Relaxed crystal structures

Al2CN (P-4m2), relaxed in r2SCAN:
{"group": "P-4m2", "cell": {"a": 3.034, "c": 4.894}, "sites": [["Al", "2g", 0, 0.5, 0.2298], ["N", "1a", 0, 0, 0], ["C", "1c", 0.5, 0.5, 0.5]]}

Lu2CN (P4/mmm), relaxed in r2SCAN:
{"group": "P4/mmm", "cell": {"a": 3.397, "c": 4.794}, "sites": [["Lu", "1a", 0, 0, 0], ["Lu", "1d", 0.5, 0.5, 0.5], ["C", "1b", 0, 0, 0.5], ["N", "1c", 0.5, 0.5, 0]]}

Al2CN (P-3m1), relaxed in r2SCAN:
{"group": "P-3m1", "cell": {"a": 3.309, "c": 8.959}, "sites": [["C", "2c", 0, 0, 0.095], ["Al", "2d", "1/3", "2/3", 0.1409], ["N", "2d", "1/3", "2/3", 0.3825], ["Al", "2d", "1/3", "2/3", 0.6123]]}

B2CN (Amm2), relaxed in r2SCAN:
{"group": "Amm2", "cell": {"a": 2.509, "b": 7.163, "c": 4.598}, "sites": [["N", "2a", 0, 0, 0], ["B", "2b", 0.5, 0, 0.1613], ["C", "2b", 0.5, 0, 0.4963], ["B", "2a", 0, 0, 0.6871]]}

B2CN (Pmma), relaxed in r2SCAN:
{"group": "Pmma", "cell": {"a": 2.503, "b": 2.545, "c": 7.876}, "sites": [["B", "2e", 0.25, 0, 0.0853], ["B", "2f", 0.25, 0.5, 0.6881], ["C", "2e", 0.25, 0, 0.5518], ["N", "2f", 0.25, 0.5, 0.1951]]}

Ga2CN (P-4m2), relaxed in r2SCAN:
{"group": "P-4m2", "cell": {"a": 3.122, "c": 4.895}, "sites": [["Ga", "2g", 0, 0.5, 0.2381], ["N", "1a", 0, 0, 0], ["C", "1c", 0.5, 0.5, 0.5]]}

Al2CN (Pm), relaxed in r2SCAN:
{"group": "Pm", "cell": {"a": 5.14, "b": 3.077, "c": 5.732, "beta": 93.73}, "sites": [["Al", "1a", 0, 0, 0], ["Al", "1a", 0.48, 0, 0.3523], ["Al", "1b", 0.0059, 0.5, 0.5164], ["Al", "1b", 0.5262, 0.5, 0.8227], ["C", "1a", 0.3989, 0, 0.0079], ["C", "1a", 0.8678, 0, 0.3166], ["N", "1b", 0.3745, 0.5, 0.5145], ["N", "1b", 0.895, 0.5, 0.8228]]}

Al2CN (Pmc21), no spin, relaxed in r2SCAN:
{"group": "Pmc2_1", "cell": {"a": 2.996, "b": 5.788, "c": 5.223}, "sites": [["Al", "2a", 0, 0.3298, 0], ["C", "2a", 0, 0.3438, 0.3883], ["Al", "2b", 0.5, 0.8558, 0.0292], ["N", "2b", 0.5, 0.8443, 0.3921]]}
